Relaxed structures from a DFT study of an O vacancy near the interface of amorphous HfO2 on amorphous In2O3

They can include metastable forms and reference structures, such as a clean host or a free molecule. Learned potentials proposed many of the starting structures, and made any amorphous part.

A reaction's end (H2Hf40In52O157, charge +2), relaxed in HSE06:
251
Lattice="11 0 0 0 11 0 0 0 26.2338" pbc="T T T"
O 10.86 9.515 0.015
Hf 7.705 8.15 0.232
Hf 5.574 5.506 0.318
O 9.506 7.204 0.313
O 5.778 9.488 0.295
O 10.952 4.553 0.397
In 1.778 5.659 0.523
O 3.866 6.447 0.505
O 1.02 0.858 0.584
In 9.798 0.241 0.663
O 7.695 0.891 0.763
O 2.673 3.675 0.995
O 2.726 9.702 1.124
In 4.228 8.303 1.331
In 5.684 0.368 1.406
In 0.714 2.905 1.418
O 3.743 1.297 1.611
O 6.481 7.154 1.591
O 8.632 9.39 1.672
O 9.866 1.981 1.943
In 10.731 8.323 1.877
In 7.895 2.867 2.029
O 1.485 7.179 2.041
O 5.554 4.631 2.101
In 2.076 0.169 2.46
O 6.074 2.042 2.647
In 4.183 3.096 2.678
O 0.919 4.696 2.895
O 0.216 10.123 3.059
O 8.18 4.699 3.158
O 1.289 1.943 3.313
O 4.263 7.532 3.341
In 7.477 9.303 3.335
O 5.607 10.24 3.266
In 6.352 6.051 3.421
In 10.116 5.368 3.582
In 2.363 6.444 3.728
O 10.013 7.449 3.705
In 10.238 1.515 3.992
O 8.209 2.032 4.094
O 3.462 4.543 4.127
O 7.139 7.654 4.426
O 2.654 10.584 4.519
In 6.298 1 4.586
O 4.31 2.058 4.648
In 1.576 3.599 4.617
In 4.214 9.084 4.801
O 10.394 3.483 4.909
In 0.768 9.59 5.019
O 7.863 10.49 4.974
O 2.235 8.052 5.202
In 8.098 3.768 5.272
O 6.298 5.11 5.37
O 1.282 5.602 5.503
In 8.897 7.568 5.565
O 10.682 0.477 5.709
O 9.175 5.552 5.687
In 4.734 3.755 5.812
In 3.188 0.901 6.127
O 5.075 10.742 6.146
O 6.656 2.494 6.207
O 1.813 2.559 6.408
O 10.317 8.891 6.44
O 4.601 7.967 6.611
In 8.973 10.566 6.681
In 10.774 4.827 6.812
In 2.601 6.733 6.879
In 5.964 6.379 7.146
O 7.558 7.894 7.148
O 4.124 5.252 7.192
O 4.196 2.37 7.469
In 0.326 1.602 7.551
O 1.863 10.912 7.607
O 9.839 3.151 7.703
In 5.682 9.409 7.815
In 6.028 1.445 7.878
O 1.504 4.985 8.079
O 7.392 10.801 8.101
O 10.111 0.104 8.411
O 1.519 7.681 8.354
O 9.818 6.012 8.496
In 0.412 9.387 8.53
In 2.935 3.62 8.551
O 7.185 5.226 8.597
O 4.68 10.955 8.98
In 8.172 7.272 9.06
O 5.947 7.795 9.119
O 1.515 2.131 9.37
In 9.063 4.094 9.383
In 0.652 6.157 9.524
In 2.674 0.333 9.595
O 6.486 2.291 9.704
O 9.603 8.835 9.657
In 8.651 10.849 10.03
O 4.08 4.274 10.087
In 6.094 4.34 10.14
O 1.455 9.869 10.369
O 10.77 4.483 10.523
O 9.418 1.767 10.71
In 5.462 0.833 10.828
O 6.681 10.156 10.957
In 0.425 2.593 11.169
O 7.971 4.268 11.225
O 7.928 7.339 11.171
In 5.634 7.874 11.153
O 3.573 7.285 11.285
O 3.53 1.123 11.371
O 0.601 7.034 11.362
O 5.812 5.78 11.693
In 9.784 8.211 11.716
O 2.006 4.133 11.934
In 2.047 8.541 11.853
In 3.765 5.278 11.967
O 8.995 10.186 12.138
In 8.454 2.608 12.411
O 6.61 1.358 12.546
In 0.309 5.297 12.658
In 7.71 5.858 12.694
O 0.932 1.4 12.882
O 10.313 3.54 13.007
H 6.095 1.966 13.104
In 2.953 2.342 13.06
O 4.644 3.534 13.143
O 5.83 8.51 13.138
In 7.1 10.14 13.097
O 0.256 8.948 13.17
O 9.608 6.676 13.255
O 3.138 9.039 13.545
In 10.317 10.765 13.634
O 9.193 1.484 14.065
O 7.277 3.445 14.093
O 4.102 5.971 14.178
O 0.974 6.278 14.428
O 1.703 3.702 14.453
O 3.656 0.983 14.57
O 6.892 5.942 14.581
Hf 0.178 2.524 14.684
Hf 4.503 8.024 14.729
Hf 5.481 4.3 14.801
In 2.226 10.4 14.771
H 6.909 10.914 14.763
Hf 10.584 7.708 14.908
O 9.073 9.214 14.858
O 0.5 0.447 15.256
Hf 2.497 5.398 15.496
Hf 8.078 2.362 15.658
O 9.712 3.633 15.702
O 1.109 8.742 15.707
O 6.139 8.305 15.828
O 3.723 3.841 15.998
O 6.008 2.462 16.146
O 3.811 9.727 16.082
Hf 4.804 0.646 16.227
O 9.371 6.497 16.219
O 3.309 7.161 16.266
Hf 7.236 6.822 16.422
O 9.098 0.893 16.567
Hf 8.316 10.031 16.588
O 0.877 2.399 16.694
O 5.792 5.343 16.697
O 6.34 10.695 17.206
Hf 9.44 4.763 17.343
O 1.744 5.04 17.335
O 10.207 9.758 17.323
Hf 2.304 8.543 17.351
Hf 0.093 0.687 17.525
O 8.05 3.287 17.526
O 3.616 1.187 17.613
Hf 2.557 3.112 17.664
O 8 8.36 17.709
O 1.644 10.418 17.895
Hf 6.259 4.022 18.058
O 0.717 7.469 18.135
O 7.705 5.661 18.251
O 4.439 3.382 18.575
O 10.644 4.467 18.82
O 8.335 10.484 18.869
O 1.496 1.638 19.027
Hf 10.089 8.572 18.961
Hf 6.505 9.76 19.045
O 10.063 1.566 19.088
O 3.26 9.034 19.178
Hf 2.915 0.141 19.426
Hf 1.246 5.82 19.372
O 5.888 7.897 19.383
O 2.144 3.884 19.62
O 3.179 6.254 19.574
O 4.995 10.882 19.792
O 9.049 7.209 19.967
O 6.135 4.518 20.076
Hf 0.236 2.923 20.166
Hf 7.159 6.448 20.241
O 10.5 9.943 20.32
Hf 8.894 0.622 20.461
Hf 4.098 3.669 20.534
Hf 4.035 7.667 20.518
O 7.197 1.839 20.64
O 0.466 7.479 20.591
O 3.649 1.711 20.839
O 7.096 10.241 21.074
O 0.312 4.926 21.179
O 1.952 10.718 21.233
O 8.429 5.145 21.316
O 9.585 2.489 21.382
Hf 5.619 0.797 21.543
O 5.484 6.675 21.505
Hf 0.854 9.095 21.787
Hf 7.449 3.515 21.882
Hf 9.902 6.531 21.868
O 1.096 2.468 22.002
O 3.196 4.718 21.981
O 7.793 7.589 22.044
O 2.774 8.063 22.036
O 5.372 2.878 22.151
O 9.273 0.128 22.405
O 10.006 8.518 22.663
O 4.26 10.923 22.727
Hf 2.485 1.078 22.823
Hf 8.011 9.562 22.893
Hf 1.325 4.446 23.012
O 0.696 6.484 23.149
O 6.443 4.806 23.214
Hf 10.226 1.767 23.31
Hf 6.44 6.83 23.394
O 6.765 0.339 23.547
O 8.213 2.805 23.562
Hf 4.428 4.403 23.626
O 6.13 8.853 23.655
O 0.816 0.578 23.811
O 2.994 2.828 23.822
O 9.283 6.254 23.935
O 1.148 9.031 23.852
O 10.771 3.637 23.996
O 4.529 6.443 23.964
Hf 2.597 7.313 24.021
O 2.485 5.225 24.508
Hf 5.006 10.318 24.553
Hf 10.449 7.879 24.71
O 8.553 9.002 24.802
O 3.133 0.456 24.867
O 3.491 8.93 24.945
O 9.353 1.124 25.053
Hf 7.42 1.757 25.12
In 9.397 4.675 25.291
O 6.889 6.573 25.401
O 4.968 3.89 25.516
O 5.465 1.136 25.607
O 1.235 7.327 25.6
Hf 1.751 10.139 25.556
In 3.535 2.261 25.885
O 7.83 3.602 26.211

A reaction's end (H2Hf40In52O157, charge +2), relaxed in HSE06:
251
Lattice="11 0 0 0 11 0 0 0 26.2338" pbc="T T T"
O 10.853 9.518 0.015
Hf 7.697 8.154 0.231
Hf 5.565 5.509 0.317
O 9.498 7.208 0.313
O 5.771 9.493 0.294
O 10.944 4.556 0.396
In 1.77 5.662 0.523
O 3.858 6.45 0.504
O 1.013 0.861 0.584
In 9.79 0.244 0.663
O 7.687 0.894 0.762
O 2.665 3.678 0.994
O 2.72 9.705 1.124
In 4.222 8.306 1.331
In 5.676 0.372 1.405
In 0.705 2.908 1.416
O 3.734 1.301 1.61
O 6.47 7.16 1.59
O 8.624 9.394 1.671
O 9.857 1.984 1.943
In 10.723 8.327 1.877
In 7.887 2.872 2.028
O 1.479 7.184 2.04
O 5.545 4.636 2.1
In 2.068 0.173 2.459
O 6.066 2.046 2.646
In 4.175 3.1 2.677
O 0.911 4.7 2.894
O 0.209 10.127 3.058
O 8.17 4.704 3.156
O 1.281 1.947 3.312
O 4.258 7.533 3.342
In 7.469 9.309 3.334
O 5.598 10.243 3.265
In 6.336 6.059 3.421
In 10.106 5.371 3.58
In 2.354 6.447 3.728
O 10.007 7.453 3.705
In 10.229 1.52 3.992
O 8.2 2.037 4.094
O 3.453 4.547 4.126
O 7.132 7.659 4.424
O 2.647 10.588 4.518
In 6.289 1.005 4.585
O 4.301 2.062 4.647
In 1.567 3.602 4.616
In 4.206 9.088 4.8
O 10.386 3.488 4.907
In 0.76 9.594 5.018
O 7.856 10.496 4.973
O 2.228 8.056 5.201
In 8.087 3.774 5.27
O 6.288 5.115 5.368
O 1.274 5.606 5.502
In 8.889 7.571 5.564
O 10.673 0.48 5.708
O 9.166 5.555 5.686
In 4.725 3.76 5.812
In 3.18 0.905 6.126
O 5.068 10.747 6.145
O 6.647 2.5 6.205
O 1.804 2.563 6.406
O 10.309 8.894 6.438
O 4.593 7.972 6.61
In 8.965 10.57 6.68
In 10.765 4.83 6.811
In 2.592 6.737 6.878
In 5.955 6.383 7.146
O 7.551 7.898 7.147
O 4.115 5.257 7.191
O 4.187 2.375 7.468
In 0.318 1.605 7.551
O 1.855 10.915 7.606
O 9.831 3.154 7.702
In 5.675 9.413 7.814
In 6.02 1.449 7.876
O 1.495 4.988 8.078
O 7.384 10.805 8.099
O 10.103 0.108 8.41
O 1.511 7.684 8.353
O 9.81 6.015 8.495
In 0.404 9.39 8.529
In 2.926 3.624 8.55
O 7.177 5.23 8.596
O 4.672 10.96 8.979
In 8.165 7.275 9.059
O 5.939 7.798 9.117
O 1.507 2.134 9.369
In 9.055 4.096 9.382
In 0.644 6.16 9.523
In 2.666 0.336 9.594
O 6.479 2.295 9.702
O 9.595 8.839 9.656
In 8.643 10.853 10.029
O 4.072 4.276 10.087
In 6.086 4.343 10.139
O 1.447 9.872 10.367
O 10.762 4.486 10.522
O 9.41 1.771 10.709
In 5.455 0.838 10.826
O 6.672 10.159 10.954
In 0.417 2.596 11.168
O 7.963 4.271 11.224
O 7.92 7.343 11.169
In 5.625 7.876 11.15
O 3.564 7.287 11.283
O 3.523 1.126 11.37
O 0.593 7.038 11.36
O 5.804 5.783 11.692
In 9.776 8.214 11.714
O 1.998 4.136 11.932
In 2.038 8.544 11.852
In 3.757 5.28 11.966
O 8.987 10.189 12.138
In 8.447 2.611 12.41
O 6.603 1.36 12.545
In 0.301 5.3 12.657
In 7.701 5.862 12.692
O 0.925 1.403 12.882
O 10.305 3.543 13.006
H 6.089 1.968 13.104
In 2.945 2.344 13.058
O 4.635 3.538 13.142
O 5.822 8.512 13.136
In 7.091 10.142 13.095
O 0.248 8.951 13.169
O 9.6 6.679 13.254
O 3.13 9.041 13.543
In 10.308 10.767 13.636
O 9.186 1.487 14.064
O 7.268 3.445 14.092
O 4.094 5.974 14.178
O 0.966 6.28 14.427
O 1.695 3.705 14.452
O 3.649 0.986 14.569
O 6.885 5.943 14.58
Hf 0.17 2.527 14.682
Hf 4.495 8.026 14.727
Hf 5.474 4.302 14.8
In 2.219 10.403 14.77
H 6.901 10.913 14.762
Hf 10.577 7.71 14.907
O 9.067 9.217 14.859
O 0.493 0.449 15.255
Hf 2.489 5.401 15.495
Hf 8.071 2.365 15.657
O 9.704 3.636 15.701
O 1.101 8.745 15.706
O 6.131 8.306 15.827
O 3.715 3.843 15.997
O 6 2.465 16.147
O 3.803 9.73 16.081
Hf 4.797 0.649 16.226
O 9.364 6.499 16.217
O 3.301 7.164 16.265
Hf 7.228 6.824 16.421
O 9.091 0.895 16.566
Hf 8.309 10.034 16.589
O 0.87 2.401 16.692
O 5.785 5.345 16.696
O 6.333 10.697 17.205
Hf 9.433 4.766 17.342
O 1.737 5.043 17.335
Hf 2.297 8.546 17.35
O 10.2 9.761 17.325
Hf 0.087 0.69 17.524
O 8.043 3.289 17.526
O 3.608 1.19 17.612
Hf 2.55 3.115 17.663
O 7.993 8.362 17.709
O 1.636 10.421 17.895
Hf 6.252 4.024 18.057
O 0.71 7.472 18.134
O 7.697 5.663 18.25
O 4.432 3.385 18.574
O 10.637 4.469 18.819
O 8.327 10.488 18.868
O 1.488 1.641 19.026
Hf 10.083 8.574 18.961
Hf 6.497 9.763 19.045
O 10.056 1.568 19.087
O 3.253 9.037 19.177
Hf 2.908 0.144 19.425
Hf 1.239 5.822 19.371
O 5.88 7.9 19.383
O 2.136 3.886 19.619
O 3.172 6.256 19.574
O 4.988 10.885 19.792
O 9.041 7.211 19.966
O 6.128 4.52 20.075
Hf 0.229 2.925 20.165
Hf 7.152 6.451 20.24
O 10.491 9.945 20.321
Hf 8.887 0.625 20.461
Hf 4.091 3.672 20.534
Hf 4.027 7.67 20.518
O 7.189 1.841 20.64
O 0.459 7.483 20.59
O 3.641 1.713 20.839
O 7.089 10.243 21.074
O 0.305 4.929 21.178
O 1.945 10.721 21.232
O 8.422 5.147 21.316
O 9.578 2.491 21.382
Hf 5.612 0.8 21.543
O 5.477 6.677 21.505
Hf 0.847 9.098 21.787
Hf 7.441 3.518 21.881
Hf 9.895 6.534 21.868
O 1.089 2.47 22.001
O 3.189 4.721 21.98
O 7.786 7.592 22.044
O 2.767 8.065 22.036
O 5.365 2.881 22.151
O 9.265 0.131 22.404
O 9.999 8.521 22.663
O 4.252 10.925 22.726
Hf 2.478 1.081 22.822
Hf 8.003 9.565 22.893
Hf 1.318 4.448 23.011
O 0.688 6.487 23.149
O 6.436 4.808 23.214
Hf 10.219 1.77 23.309
Hf 6.433 6.833 23.393
O 6.757 0.342 23.546
O 8.206 2.808 23.562
Hf 4.42 4.406 23.626
O 6.123 8.856 23.654
O 0.808 0.581 23.809
O 2.986 2.831 23.821
O 9.276 6.257 23.934
O 1.141 9.034 23.852
O 10.764 3.64 23.995
O 4.522 6.446 23.965
Hf 2.589 7.315 24.021
O 2.478 5.228 24.507
Hf 4.998 10.321 24.552
Hf 10.441 7.882 24.71
O 8.545 9.005 24.801
O 3.125 0.458 24.866
O 3.484 8.932 24.945
O 9.346 1.127 25.052
Hf 7.412 1.759 25.119
In 9.389 4.677 25.289
O 6.882 6.576 25.401
O 4.959 3.893 25.515
O 5.457 1.139 25.607
O 1.228 7.329 25.6
Hf 1.744 10.141 25.556
In 3.527 2.264 25.884
O 7.822 3.604 26.21
